Relaxed structures from a DFT study of the coincidence interface of Al-terminated θ-CuAl2(001) with N-terminated WC-type TaN(0001)

They can include metastable forms and reference structures, such as a clean host or a free molecule. Learned potentials proposed many of the starting structures, and made any amorphous part.

A slab (Al48Cu24N60Ta45), relaxed in r2SCAN with the first 30 atoms held:
177
Lattice="6.0007 6.0007 0 -12.0015 6.0007 0 0 0 31.381" pbc="T T F"
Ta 0.399 1.599 23.939
Ta -2.401 2.399 23.939
Ta -5.202 3.2 23.939
Ta 2.399 3.6 23.939
Ta -0.401 4.4 23.939
Ta -3.201 5.2 23.939
Ta 4.4 5.6 23.939
Ta -6.002 6 23.939
Ta 1.599 6.4 23.939
Ta -8.802 6.8 23.939
Ta -1.201 7.2 23.939
Ta -4.001 8 23.939
Ta -6.802 8.8 23.939
Ta -2.001 10 23.939
Ta -4.801 10.8 23.939
N -1.201 1.199 25.381
N 0.799 3.2 25.381
N -2.001 4 25.381
N -4.801 4.8 25.381
N 2.799 5.2 25.381
N -7.602 5.6 25.381
N -0.001 6 25.381
N -10.402 6.4 25.381
N -2.801 6.8 25.381
N -5.602 7.6 25.381
N 1.999 8 25.381
N -8.402 8.4 25.381
N -0.801 8.8 25.381
N -3.601 9.6 25.381
N -6.402 10.4 25.381
Cu -6.791 5.806 6.839
Cu -3.807 8.79 6.839
Cu -3.785 2.79 6.856
Cu 2.194 2.793 6.891
Cu -0.791 5.783 6.856
Cu 5.206 5.805 6.891
Al -8.811 4.808 7.934
Al -1.774 1.804 8.011
Al -5.816 3.774 7.954
Al 0.194 3.772 8.011
Al -2.798 4.796 7.979
Al 3.189 4.811 8.01
Al -10.777 6.775 8.018
Al -4.777 6.776 7.962
Al 1.228 6.772 7.973
Al -7.792 7.816 7.984
Al -1.775 7.815 7.954
Al -5.818 9.79 7.984
Cu -3.791 2.781 9.237
Cu -6.807 5.803 9.217
Cu -0.783 5.789 9.237
Cu -3.805 8.806 9.217
Cu 2.207 2.8 9.28
Cu 5.199 5.793 9.28
Al -1.713 3.712 10.399
Al -4.749 4.837 10.358
Al 1.265 4.838 10.44
Al -2.839 6.748 10.358
Al 3.162 6.734 10.44
Al -8.861 6.756 10.416
Al 0.166 7.833 10.397
Al -5.879 7.877 10.373
Al -1.75 9.749 10.357
Al -4.758 10.859 10.416
Al 0.166 1.832 10.453
Al -7.766 9.765 10.468
Cu -3.777 2.763 11.619
Cu -6.825 5.805 11.593
Cu -0.765 5.776 11.619
Cu -3.807 8.824 11.593
Cu 2.2 2.8 11.673
Cu 5.2 5.799 11.673
Al -5.863 3.725 12.735
Al -2.868 4.867 12.686
Al -4.729 6.727 12.661
Al -1.727 7.861 12.735
Al -8.847 4.844 12.816
Al 1.258 6.741 12.867
Al -10.801 6.799 12.9
Al -7.775 7.802 12.908
Al -5.804 9.774 12.908
Al -1.799 1.8 12.971
Al 0.198 3.798 12.971
Al 3.232 4.767 12.971
Cu -3.858 2.771 14.014
Cu -6.834 5.741 13.983
Cu -0.772 5.857 14.014
Cu -3.743 8.833 13.983
Cu 2.213 2.773 14.057
Cu 5.226 5.786 14.057
Al -4.833 4.783 15.032
Al -2.784 6.831 15.032
Al -5.623 7.622 15.035
Al -1.962 3.961 15.055
Al 0.385 1.614 15.507
Al -8.661 6.904 15.517
Al -1.97 9.969 15.537
Al -4.906 10.659 15.517
Al 1.073 4.678 15.637
Al 3.321 6.926 15.637
Al -7.964 9.962 15.644
Al 0.373 7.626 15.68
N 2.793 5.206 16.533
N -10.393 6.39 16.57
N -0.808 8.807 16.635
N -1.173 1.223 16.737
N 0.775 3.172 16.737
N -7.685 5.605 16.744
N 0.081 5.997 16.725
N 2.002 7.918 16.725
N -8.38 8.402 16.729
N -3.607 9.684 16.744
N -6.404 10.378 16.729
N -4.818 4.815 16.839
N -2.816 6.817 16.839
N -5.614 7.613 16.835
N -1.997 3.995 16.854
Ta 0.398 1.601 18.133
Ta -2.399 2.398 18.102
Ta -5.189 3.2 18.072
Ta 2.401 3.57 18.086
Ta -8.007 4.004 18.137
Ta -0.399 4.397 18.102
Ta -3.19 5.189 18.076
Ta 4.429 5.599 18.086
Ta -6.03 5.996 18.059
Ta 1.627 6.373 18.127
Ta -8.814 6.801 18.133
Ta -1.202 7.188 18.072
Ta -3.998 8.029 18.059
Ta -6.788 8.786 18.105
Ta -4.803 10.812 18.133
N -4.804 4.796 19.549
N -2.798 6.802 19.549
N -1.199 1.194 19.569
N 0.805 3.198 19.569
N -1.994 3.993 19.566
N 2.812 5.187 19.563
N -7.608 5.603 19.576
N 0.008 5.998 19.566
N -10.404 6.401 19.587
N -5.6 7.598 19.553
N 2.001 7.991 19.566
N -8.402 8.403 19.57
N -0.793 8.792 19.555
N -3.605 9.606 19.576
N -6.405 10.401 19.57
Ta 0.406 1.593 21.013
Ta -2.395 2.392 21.003
Ta -5.194 3.192 20.992
Ta 2.408 3.593 21.002
Ta -0.393 4.393 21.003
Ta -3.195 5.193 20.991
Ta 4.406 5.591 21.002
Ta -5.993 5.992 20.992
Ta 1.608 6.391 21.004
Ta -8.795 6.794 21.013
Ta -1.193 7.192 20.992
Ta -3.994 7.991 20.992
Ta -6.794 8.792 21.003
Ta -1.992 9.991 21.008
Ta -4.796 10.794 21.013
N -1.202 1.197 22.42
N 0.802 3.2 22.42
N -2 3.999 22.417
N -4.8 4.797 22.413
N 2.803 5.196 22.419
N -7.597 5.598 22.419
N 0 5.999 22.418
N -10.401 6.399 22.424
N -2.799 6.798 22.413
N -5.598 7.597 22.414
N 2 7.999 22.418
N -8.4 8.4 22.421
N -0.797 8.796 22.416
N -3.6 9.596 22.419
N -6.402 10.399 22.421

A slab (Al54Cu27N60Ta45), relaxed in r2SCAN with the first 30 atoms held:
186
Lattice="6.0007 6.0007 0 -12.0015 6.0007 0 0 0 31.381" pbc="T T F"
Ta 0.4 1.6 23.939
Ta -2.4 2.4 23.939
Ta -5.201 3.2 23.939
Ta 2.4 3.6 23.939
Ta -8.001 4 23.939
Ta -0.4 4.401 23.939
Ta -3.2 5.201 23.939
Ta 4.401 5.601 23.939
Ta -6.001 6.001 23.939
Ta 1.6 6.401 23.939
Ta -8.801 6.801 23.939
Ta -1.2 7.201 23.939
Ta -4 8.001 23.939
Ta -6.801 8.801 23.939
Ta -4.801 10.801 23.939
N -1.2 1.2 25.381
N -4 2 25.381
N 0.8 3.2 25.381
N -2 4 25.381
N -4.801 4.801 25.381
N 2.8 5.201 25.381
N -7.601 5.601 25.381
N 0 6.001 25.381
N -10.401 6.401 25.381
N -2.8 6.801 25.381
N -5.601 7.601 25.381
N -8.401 8.401 25.381
N -0.8 8.801 25.381
N -3.6 9.601 25.381
N -6.401 10.401 25.381
Cu -2.435 3.917 5.74
Cu 0.611 6.961 5.711
Cu 0.578 0.906 5.767
Cu 3.632 3.888 5.762
Cu -5.432 6.924 5.831
Cu -2.466 9.943 5.805
Al -0.399 2.965 6.832
Al 1.622 4.912 6.782
Al -1.401 5.92 6.779
Al -3.366 1.903 6.857
Al -4.432 4.923 6.902
Al 4.579 5.897 6.873
Al -7.456 5.957 6.919
Al -9.428 7.936 6.857
Al -3.421 7.893 6.948
Al -0.432 8.951 6.857
Al -4.494 10.882 6.92
Al -6.409 8.914 6.954
Cu 0.546 0.946 8.139
Cu -2.427 3.941 8.13
Cu 0.587 6.925 8.062
Cu 3.588 3.917 8.177
Cu -5.442 6.91 8.236
Cu -2.446 9.919 8.172
Al -1.499 1.909 9.237
Al 1.497 3.014 9.209
Al -0.374 4.869 9.195
Al -9.389 6.031 9.195
Al 2.622 5.975 9.184
Al -4.454 2.914 9.268
Al -6.378 4.802 9.267
Al -3.35 5.985 9.277
Al -1.453 7.871 9.253
Al -4.496 8.968 9.337
Al -6.388 10.897 9.296
Al -7.446 7.933 9.362
Cu 0.604 6.876 10.462
Cu 0.435 0.967 10.569
Cu -2.461 3.862 10.554
Cu 3.648 3.97 10.628
Cu -2.409 9.894 10.637
Cu -5.461 6.855 10.699
Al -4.537 4.722 11.405
Al -7.721 6.071 11.397
Al -4.52 10.912 11.439
Al 1.452 4.787 11.492
Al -1.347 5.821 11.533
Al 4.181 6.234 11.5
Al -3.283 7.722 11.507
Al -9.557 8.011 11.488
Al -0.533 8.66 11.733
Al -0.584 2.971 11.846
Al -3.799 2.132 11.936
Al -6.253 8.832 11.895
Al 0.488 0.873 13.183
Cu -2.573 4.209 13.239
Al -5.771 6.229 13.25
Al 3.907 4.073 13.273
Al -2.509 9.949 13.262
Cu -5.137 3.766 13.534
Cu 2.261 5.964 13.544
Cu -1.998 7.015 13.535
Cu -1.978 1.693 13.558
Cu 1.595 3.161 13.569
Cu -0.158 4.91 13.587
Cu -5.347 10.429 13.641
Al -8.373 7.184 13.669
Cu -4.272 8.136 13.727
Al 0.354 7.462 14.12
Al -0.762 2.826 15.433
Al -3.648 3.519 15.532
Al -6.425 4.366 15.604
Al -9.105 5.255 15.6
Al -1.513 5.621 15.591
Al -4.475 6.494 15.621
Al -2.376 8.398 15.612
Al -5.997 11.87 15.635
Al 1.219 4.842 15.653
Al 3.151 6.794 15.694
Al -9.816 8.039 15.697
Al -5.317 9.173 15.714
N -1.151 1.167 16.591
N 0.803 3.174 16.626
N -1.989 3.983 16.58
N -4.778 4.815 16.585
N -10.383 6.39 16.605
N -2.799 6.772 16.627
N -3.595 9.604 16.645
N -3.939 2.02 16.682
N 2.738 5.251 16.719
N -7.584 5.522 16.705
N -0.005 5.948 16.718
N -5.55 7.604 16.741
N -0.856 8.841 16.694
N -8.432 8.401 16.833
N -6.355 10.398 16.751
Ta 0.404 1.59 18.105
Ta -2.38 2.4 18.1
Ta -5.199 3.186 18.063
Ta 2.412 3.608 18.106
Ta -0.401 4.381 18.114
Ta -3.2 5.193 18.098
Ta 4.397 5.573 18.089
Ta -6.012 6.009 18.086
Ta 1.578 6.425 18.098
Ta -8.775 6.79 18.107
Ta -1.18 7.195 18.08
Ta -3.989 7.995 18.136
Ta -6.825 8.788 18.079
Ta -1.998 9.987 18.134
Ta -4.787 10.796 18.134
N -1.197 1.19 19.542
N -3.993 2.008 19.537
N -2.004 4 19.546
N -4.798 4.795 19.536
N -0.004 5.995 19.546
N -2.792 6.789 19.547
N -0.789 8.792 19.542
N 0.801 3.194 19.554
N 2.8 5.208 19.551
N -7.589 5.595 19.558
N -10.4 6.403 19.561
N -5.6 7.597 19.554
N -8.403 8.398 19.556
N -3.603 9.597 19.573
N -6.404 10.397 19.553
Ta 0.406 1.593 21.001
Ta -2.393 2.393 20.999
Ta -5.192 3.194 20.991
Ta 2.405 3.595 21.003
Ta -0.395 4.392 21.003
Ta -3.194 5.191 20.997
Ta 4.405 5.594 20.998
Ta -5.991 5.992 20.998
Ta 1.606 6.396 20.999
Ta -8.794 6.793 21.006
Ta -1.192 7.192 20.998
Ta -3.993 7.991 21.009
Ta -6.795 8.793 21.001
Ta -1.991 9.992 21.01
Ta -4.796 10.794 21.01
N -1.2 1.199 22.413
N -3.999 2 22.41
N 0.8 3.199 22.415
N -2 3.998 22.413
N -4.798 4.797 22.411
N 2.8 5.202 22.413
N -7.598 5.598 22.416
N 0.001 6 22.412
N -10.401 6.4 22.417
N -2.797 6.797 22.413
N -5.6 7.598 22.415
N -8.401 8.4 22.415
N -0.795 8.797 22.412
N -3.599 9.599 22.419
N -6.402 10.4 22.415

A slab (Al56Cu28N60Ta45), relaxed in r2SCAN with the first 30 atoms held:
189
Lattice="6.0007 6.0007 0 -12.0015 6.0007 0 0 0 31.381" pbc="T T F"
Ta 0.4 1.6 23.939
Ta -2.4 2.4 23.939
Ta -5.201 3.2 23.939
Ta 2.4 3.6 23.939
Ta -8.001 4 23.939
Ta -0.4 4.401 23.939
Ta -3.2 5.201 23.939
Ta 4.401 5.601 23.939
Ta -6.001 6.001 23.939
Ta 1.6 6.401 23.939
Ta -8.801 6.801 23.939
Ta -1.2 7.201 23.939
Ta -4 8.001 23.939
Ta -6.801 8.801 23.939
Ta -4.801 10.801 23.939
N -1.2 1.2 25.381
N -4 2 25.381
N 0.8 3.2 25.381
N -2 4 25.381
N -4.801 4.801 25.381
N 2.8 5.201 25.381
N -7.601 5.601 25.381
N 0 6.001 25.381
N -10.401 6.401 25.381
N -2.8 6.801 25.381
N -5.601 7.601 25.381
N -8.401 8.401 25.381
N -0.8 8.801 25.381
N -3.6 9.601 25.381
N -6.401 10.401 25.381
Cu 3.706 5.391 5.332
Cu 0.642 2.389 5.412
Cu -8.305 5.378 5.426
Cu -5.33 8.304 5.424
Cu 0.562 8.361 5.414
Cu -2.277 5.397 5.474
Al -3.42 3.418 6.448
Al 1.677 6.395 6.431
Al -1.377 1.452 6.49
Al 2.649 3.383 6.459
Al -10.341 6.376 6.516
Al -3.364 9.394 6.52
Al -6.287 10.36 6.458
Al -6.316 4.384 6.559
Al -0.268 4.415 6.603
Al -4.31 6.338 6.578
Al -7.363 7.404 6.558
Al -1.397 7.413 6.654
Cu 3.687 5.373 7.678
Cu 0.674 2.362 7.821
Cu -8.336 5.373 7.8
Cu 0.653 8.343 7.82
Cu -5.328 8.356 7.812
Cu -2.306 5.352 7.869
Al -0.242 0.278 8.835
Al -4.42 4.44 8.897
Al 1.63 4.414 8.92
Al -9.28 7.426 8.941
Al 2.719 7.41 8.869
Al -7.38 9.314 8.872
Al -1.34 3.314 8.985
Al -6.311 6.339 8.988
Al -3.292 7.408 8.997
Al -1.393 9.305 8.957
Al -4.362 10.379 8.978
Al -0.277 6.317 9.071
Cu 3.695 5.338 10.064
Cu -8.358 5.353 10.189
Cu -5.354 8.385 10.22
Cu 0.657 8.384 10.248
Cu 0.682 2.337 10.292
Cu -2.357 5.362 10.295
Al -1.411 1.309 11.095
Al -3.225 3.224 11.072
Al 2.813 3.323 11.203
Al -10.394 6.284 11.22
Al -6.371 4.408 11.274
Al -0.208 4.437 11.329
Al 1.791 6.328 11.277
Al -4.407 6.397 11.309
Al -6.418 10.355 11.279
Al -7.328 7.342 11.424
Al -1.439 7.473 11.379
Al -3.391 9.366 11.501
Cu -8.485 5.383 12.7
Cu -5.391 8.448 12.789
Al 0.895 8.52 12.845
Al -2.521 5.089 12.857
Al 0.24 2.081 13.017
Cu -2.379 2.281 13.28
Al 4.099 5.717 13.293
Al -5.974 5.928 13.413
Cu -7.569 9.226 13.372
Al -4.958 10.92 13.401
Cu 2.056 3.943 13.471
Cu -3.352 7.372 13.483
Cu -1.386 9.37 13.462
Al -9.261 7.474 13.627
Cu 1.631 6.366 13.724
Cu -0.892 6.896 13.716
Cu -0.398 4.351 13.768
Al -9.243 5.276 15.528
Al -2.332 8.338 15.533
Al -5.183 9.192 15.47
Al 3.934 3.948 15.629
Al -6.372 4.413 15.587
Al -11.956 6.027 15.596
Al -4.414 6.357 15.583
Al 3.143 6.879 15.605
Al -7.295 7.256 15.569
Al -0.817 2.899 15.664
Al 1.162 4.761 15.664
Al -1.559 5.52 15.661
Al 0.475 7.548 15.653
N -3.569 9.573 16.54
N -1.188 1.206 16.578
N 2.818 5.187 16.646
N -7.618 5.592 16.583
N -2.783 6.768 16.633
N -5.599 7.613 16.56
N -0.767 8.784 16.631
N -6.398 10.384 16.597
N -1.959 4.013 16.75
N -4.857 4.851 16.681
N 0.013 5.991 16.741
N -10.408 6.332 16.69
N 1.996 7.94 16.729
N -8.337 8.408 16.725
N 0.754 3.245 16.754
Ta 0.423 1.598 18.078
Ta -2.412 2.41 18.095
Ta -5.178 3.203 18.08
Ta 2.405 3.569 18.098
Ta -3.209 5.178 18.085
Ta 4.409 5.597 18.106
Ta -6.012 6.006 18.091
Ta -8.817 6.805 18.073
Ta -1.195 7.196 18.131
Ta -3.991 7.994 18.084
Ta -6.783 8.798 18.11
Ta -1.999 9.993 18.087
Ta -4.794 10.78 18.095
Ta -0.395 4.396 18.17
Ta 1.614 6.385 18.152
N -1.193 1.198 19.539
N -3.999 2.002 19.549
N -4.805 4.801 19.53
N -7.607 5.595 19.53
N -10.399 6.391 19.529
N -2.805 6.795 19.539
N -5.592 7.598 19.534
N -8.394 8.393 19.538
N -0.795 8.805 19.538
N -3.593 9.593 19.528
N -6.399 10.401 19.543
N 0.809 3.185 19.556
N -2.011 3.996 19.559
N 2.814 5.186 19.553
N -0.001 6.01 19.581
Ta 0.407 1.589 20.996
Ta -2.393 2.392 21.002
Ta -5.196 3.196 20.997
Ta 2.41 3.589 21.004
Ta -0.395 4.393 21.02
Ta -3.199 5.195 20.999
Ta 4.41 5.593 21
Ta -5.998 5.994 20.994
Ta 1.609 6.393 21.016
Ta -8.794 6.791 20.992
Ta -1.197 7.198 21.008
Ta -3.994 7.993 20.995
Ta -6.792 8.793 21
Ta -1.994 9.995 20.993
Ta -4.793 10.792 20.997
N -1.197 1.197 22.41
N -4 2.002 22.412
N 0.803 3.194 22.413
N -2.004 3.999 22.414
N -4.802 4.801 22.407
N 2.805 5.197 22.413
N -7.601 5.599 22.406
N 0 6.002 22.419
N -10.398 6.397 22.406
N -2.803 6.801 22.41
N -5.599 7.598 22.407
N -8.398 8.396 22.408
N -0.8 8.803 22.409
N -3.599 9.599 22.406
N -6.397 10.398 22.409

A slab (Al56Cu28N60Ta45), relaxed in r2SCAN with the first 30 atoms held:
189
Lattice="6.0007 6.0007 0 -12.0015 6.0007 0 0 0 31.381" pbc="T T F"
Ta 0.4 1.6 23.939
Ta -2.4 2.4 23.939
Ta -5.201 3.2 23.939
Ta 2.4 3.6 23.939
Ta -8.001 4 23.939
Ta -0.4 4.401 23.939
Ta -3.2 5.201 23.939
Ta 4.401 5.601 23.939
Ta -6.001 6.001 23.939
Ta 1.6 6.401 23.939
Ta -8.801 6.801 23.939
Ta -1.2 7.201 23.939
Ta -4 8.001 23.939
Ta -6.801 8.801 23.939
Ta -4.801 10.801 23.939
N -1.2 1.2 25.381
N -4 2 25.381
N 0.8 3.2 25.381
N -2 4 25.381
N -4.801 4.801 25.381
N 2.8 5.201 25.381
N -7.601 5.601 25.381
N 0 6.001 25.381
N -10.401 6.401 25.381
N -2.8 6.801 25.381
N -5.601 7.601 25.381
N -8.401 8.401 25.381
N -0.8 8.801 25.381
N -3.6 9.601 25.381
N -6.401 10.401 25.381
Cu -11.208 6.575 5.424
Cu -2.165 9.549 5.488
Cu -8.162 9.569 5.494
Cu -2.219 3.593 5.557
Cu -5.134 6.549 5.551
Cu 0.865 6.592 5.568
Al -9.189 7.594 6.526
Al -4.211 10.545 6.521
Al -0.195 2.61 6.554
Al 1.848 4.555 6.625
Al -7.177 5.59 6.598
Al 4.82 5.552 6.573
Al -6.158 8.563 6.641
Al -4.191 4.557 6.73
Al -1.143 5.564 6.667
Al -3.138 7.516 6.651
Al 2.887 7.551 6.692
Al -0.157 8.569 6.662
Cu -11.199 6.595 7.787
Cu 0.857 6.549 7.949
Cu -8.166 9.565 7.915
Cu -2.191 9.555 7.853
Cu -2.166 3.59 7.966
Cu -5.169 6.566 7.96
Al 1.733 2.665 8.928
Al -9.143 5.648 8.874
Al -1.207 1.56 9.042
Al -6.124 4.471 9.006
Al -7.213 7.531 9.03
Al -1.226 7.492 9.03
Al -6.097 10.521 8.969
Al -4.212 2.595 9.07
Al -0.122 4.523 9.107
Al -3.136 5.597 9.144
Al 2.898 5.594 9.095
Al -4.223 8.605 9.058
Cu -11.242 6.614 10.183
Cu -8.144 9.548 10.323
Cu -2.194 9.572 10.285
Cu -2.171 3.548 10.415
Cu -5.203 6.475 10.412
Cu 0.882 6.564 10.383
Al -7.446 5.712 11.104
Al -4.173 10.687 11.228
Al 4.882 5.557 11.348
Al -3.038 7.448 11.311
Al 2.989 7.425 11.335
Al -9.414 7.631 11.259
Al -4.307 4.277 11.366
Al 1.688 4.462 11.44
Al -1.102 5.563 11.439
Al -0.294 8.512 11.385
Al -5.926 8.647 11.38
Al -0.333 2.5 11.687
Al -8.128 9.378 12.792
Al -5.573 6.065 12.99
Al 1.022 6.764 13.057
Al -2.092 9.781 13.139
Cu -2.713 3.049 13.233
Al -11.127 6.521 13.21
Al -3.015 5.457 13.448
Al -8.309 6.695 13.446
Cu -1.526 0.931 13.454
Cu 1.491 2.933 13.476
Cu -4.658 10.173 13.54
Cu -5.388 3.361 13.56
Cu -0.468 4.558 13.617
Cu -1.335 7.292 13.558
Cu -3.85 7.837 13.621
Cu 2.753 5.233 13.728
Cu -6.297 8.274 13.766
Al -6.824 10.81 14.797
Al -0.815 2.78 15.472
Al -9.272 5.228 15.549
Al -3.648 3.698 15.565
Al -6.31 4.414 15.613
Al 1.205 4.759 15.58
Al 3.24 6.754 15.645
Al 0.37 7.644 15.573
Al -2.42 8.285 15.639
Al -1.613 5.613 15.653
Al -9.942 7.959 15.666
Al -5.165 9.078 15.73
Al -7.178 7.286 15.758
N -3.996 2.001 16.562
N 0.792 3.179 16.628
N -1.999 3.989 16.637
N -7.563 5.564 16.58
N 0.022 6.005 16.63
N -0.805 8.798 16.64
N -3.549 9.579 16.619
N -6.364 10.365 16.635
N -1.248 1.287 16.682
N -4.796 4.743 16.723
N 2.721 5.244 16.72
N -10.32 6.39 16.691
N -8.414 8.342 16.734
N -2.725 6.79 16.752
N -5.627 7.615 16.796
Ta 4.41 5.592 18.03
Ta 0.392 1.576 18.065
Ta -2.401 2.407 18.107
Ta -5.194 3.187 18.123
Ta 2.416 3.601 18.083
Ta -0.395 4.386 18.112
Ta -3.208 5.205 18.1
Ta -5.967 5.991 18.103
Ta 1.599 6.398 18.119
Ta -8.79 6.779 18.138
Ta -1.182 7.194 18.143
Ta -3.992 7.972 18.116
Ta -6.819 8.817 18.114
Ta -1.991 9.994 18.113
Ta -4.803 10.814 18.071
N -1.201 1.195 19.523
N 0.802 3.191 19.536
N 2.806 5.2 19.532
N -10.408 6.399 19.54
N -3.597 9.595 19.546
N -6.4 10.412 19.526
N -3.995 1.997 19.558
N -1.997 4 19.551
N -4.794 4.794 19.552
N -7.585 5.587 19.556
N 0.004 5.989 19.559
N -2.794 6.795 19.559
N -5.596 7.597 19.558
N -8.41 8.401 19.556
N -0.8 8.803 19.564
Ta 0.405 1.592 20.989
Ta -2.392 2.392 20.999
Ta -5.192 3.191 21.01
Ta 2.405 3.594 20.995
Ta -0.391 4.389 21.002
Ta -3.191 5.191 21.006
Ta 4.407 5.595 20.983
Ta -5.993 5.994 21.006
Ta 1.609 6.392 21.005
Ta -8.796 6.793 21.007
Ta -1.191 7.192 21.015
Ta -3.994 7.996 21.006
Ta -6.796 8.798 21.001
Ta -1.995 9.994 21.005
Ta -4.796 10.795 20.991
N -1.198 1.196 22.406
N 0.802 3.196 22.41
N -1.998 3.997 22.413
N -4.799 4.799 22.415
N 2.805 5.198 22.408
N -7.6 5.599 22.415
N 0.003 5.997 22.416
N -10.403 6.399 22.41
N -2.8 6.799 22.416
N -5.601 7.601 22.414
N 2.003 7.998 22.415
N -8.401 8.401 22.413
N -0.799 8.801 22.417
N -3.602 9.602 22.412
N -6.401 10.403 22.407

A slab (Al56Cu28N60Ta45), relaxed in r2SCAN with the first 30 atoms held:
189
Lattice="6.0007 6.0007 0 -12.0015 6.0007 0 0 0 31.381" pbc="T T F"
Ta 0.4 1.6 23.939
Ta -2.4 2.4 23.939
Ta -5.201 3.2 23.939
Ta 2.4 3.6 23.939
Ta -8.001 4 23.939
Ta -0.4 4.401 23.939
Ta -3.2 5.201 23.939
Ta 4.401 5.601 23.939
Ta -6.001 6.001 23.939
Ta 1.6 6.401 23.939
Ta -8.801 6.801 23.939
Ta -1.2 7.201 23.939
Ta -4 8.001 23.939
Ta -6.801 8.801 23.939
Ta -4.801 10.801 23.939
N -1.2 1.2 25.381
N -4 2 25.381
N 0.8 3.2 25.381
N -2 4 25.381
N -4.801 4.801 25.381
N 2.8 5.201 25.381
N -7.601 5.601 25.381
N 0 6.001 25.381
N -10.401 6.401 25.381
N -2.8 6.801 25.381
N -5.601 7.601 25.381
N -8.401 8.401 25.381
N -0.8 8.801 25.381
N -3.6 9.601 25.381
N -6.401 10.401 25.381
Cu -11.204 6.643 5.412
Cu -2.154 9.614 5.471
Cu -8.115 9.653 5.491
Cu -2.207 3.666 5.559
Cu -5.14 6.596 5.566
Cu 0.851 6.655 5.552
Al -9.18 7.689 6.495
Al -4.19 10.622 6.495
Al -0.177 2.691 6.551
Al 1.878 4.627 6.604
Al -7.192 5.661 6.607
Al 4.815 5.654 6.588
Al -3.149 7.589 6.648
Al -0.154 8.643 6.648
Al -3.125 1.632 6.679
Al -4.186 4.61 6.747
Al -1.159 5.638 6.667
Al -6.131 8.626 6.659
Cu -11.176 6.676 7.765
Cu -2.187 9.621 7.839
Cu 0.857 6.612 7.921
Cu -8.134 9.644 7.914
Cu -2.154 3.652 7.972
Cu -5.174 6.62 7.973
Al 1.769 2.749 8.915
Al -9.124 5.722 8.865
Al -6.058 10.6 8.95
Al -1.179 1.63 9.043
Al -6.125 4.532 9.018
Al -1.236 7.557 9.006
Al -4.202 2.654 9.066
Al -0.114 4.586 9.096
Al 2.912 5.678 9.07
Al -7.202 7.61 9.053
Al -4.218 8.659 9.058
Al -3.137 5.65 9.152
Cu -11.174 6.711 10.157
Cu 0.86 6.643 10.344
Cu -2.207 9.649 10.271
Cu -8.108 9.66 10.331
Cu -2.168 3.585 10.421
Cu -5.197 6.533 10.439
Al -7.466 5.791 11.128
Al -4.163 10.763 11.239
Al 4.954 5.66 11.289
Al -3.021 7.515 11.304
Al -9.348 7.776 11.255
Al -4.279 4.331 11.37
Al 1.703 4.533 11.388
Al -1.119 5.606 11.432
Al 2.984 7.45 11.356
Al -0.313 8.618 11.354
Al -5.937 8.724 11.375
Al -0.314 2.565 11.683
Al -7.956 9.667 12.925
Al -5.612 5.985 13.031
Al 0.903 6.877 12.961
Al -11.105 6.622 13.109
Cu -2.526 3.107 13.204
Al -2.123 9.874 13.176
Cu 1.653 2.976 13.414
Cu -1.523 0.829 13.455
Cu -5.357 3.386 13.548
Al -3.032 5.489 13.461
Al -8.337 6.856 13.454
Cu -1.419 7.362 13.53
Cu -4.849 10.247 13.524
Cu -0.329 4.612 13.582
Cu -3.896 7.897 13.581
Cu 2.527 5.352 13.664
Cu -6.278 8.19 13.729
Al -0.821 2.833 15.397
Al -3.646 3.71 15.538
Al -9.204 5.187 15.482
Al 0.373 7.649 15.548
Al -6.317 4.415 15.599
Al 1.216 4.768 15.605
Al -1.617 5.625 15.631
Al 3.2 6.715 15.602
Al -9.902 8.013 15.626
Al -2.44 8.303 15.63
Al -6.054 11.878 15.565
Al -5.262 9.165 15.695
Al -7.172 7.287 15.75
N -3.981 1.996 16.547
N -1.181 1.206 16.592
N 0.789 3.169 16.614
N -1.988 3.979 16.618
N -7.571 5.576 16.586
N 0.019 6.011 16.622
N -10.398 6.379 16.585
N -0.806 8.801 16.628
N -3.574 9.588 16.608
N -4.799 4.743 16.713
N 2.733 5.239 16.737
N -2.727 6.795 16.74
N -8.413 8.34 16.739
N -6.344 10.404 16.713
N -5.638 7.649 16.785
Ta 0.395 1.594 18.09
Ta -2.391 2.396 18.084
Ta -5.191 3.188 18.111
Ta 2.415 3.597 18.085
Ta -7.992 3.996 18.105
Ta -0.399 4.387 18.102
Ta -3.207 5.205 18.087
Ta 4.396 5.579 18.074
Ta -5.971 5.998 18.093
Ta 1.599 6.401 18.114
Ta -8.802 6.778 18.124
Ta -1.183 7.196 18.132
Ta -3.997 7.975 18.099
Ta -6.82 8.821 18.125
Ta -4.785 10.8 18.114
N -1.201 1.194 19.528
N -3.988 1.999 19.542
N 0.801 3.194 19.534
N -1.999 3.995 19.533
N -4.795 4.795 19.54
N 2.801 5.197 19.536
N -7.589 5.594 19.545
N -10.409 6.403 19.548
N -2.795 6.795 19.546
N -3.593 9.591 19.545
N -6.398 10.41 19.547
N 0.003 5.989 19.55
N -5.598 7.598 19.553
N -8.41 8.394 19.552
N -0.799 8.804 19.553
Ta 0.404 1.593 20.996
Ta -2.392 2.392 20.994
Ta -5.192 3.192 21.004
Ta 2.404 3.593 20.998
Ta -0.394 4.39 20.998
Ta -3.192 5.192 20.999
Ta 4.406 5.595 20.995
Ta -5.993 5.993 21.001
Ta 1.607 6.394 21.003
Ta -8.796 6.792 21.005
Ta -1.192 7.193 21.008
Ta -3.993 7.993 21.002
Ta -6.796 8.795 21.006
Ta -1.993 9.995 21.002
Ta -4.794 10.795 21.003
N -1.2 1.198 22.407
N -3.997 1.998 22.41
N 0.8 3.198 22.408
N -1.999 3.997 22.408
N -4.798 4.799 22.41
N 2.802 5.199 22.408
N -7.599 5.599 22.411
N 0.002 5.997 22.411
N -10.402 6.4 22.411
N -2.799 6.798 22.411
N -5.6 7.599 22.411
N -8.403 8.4 22.412
N -0.798 8.8 22.412
N -3.599 9.599 22.411
N -6.401 10.402 22.411
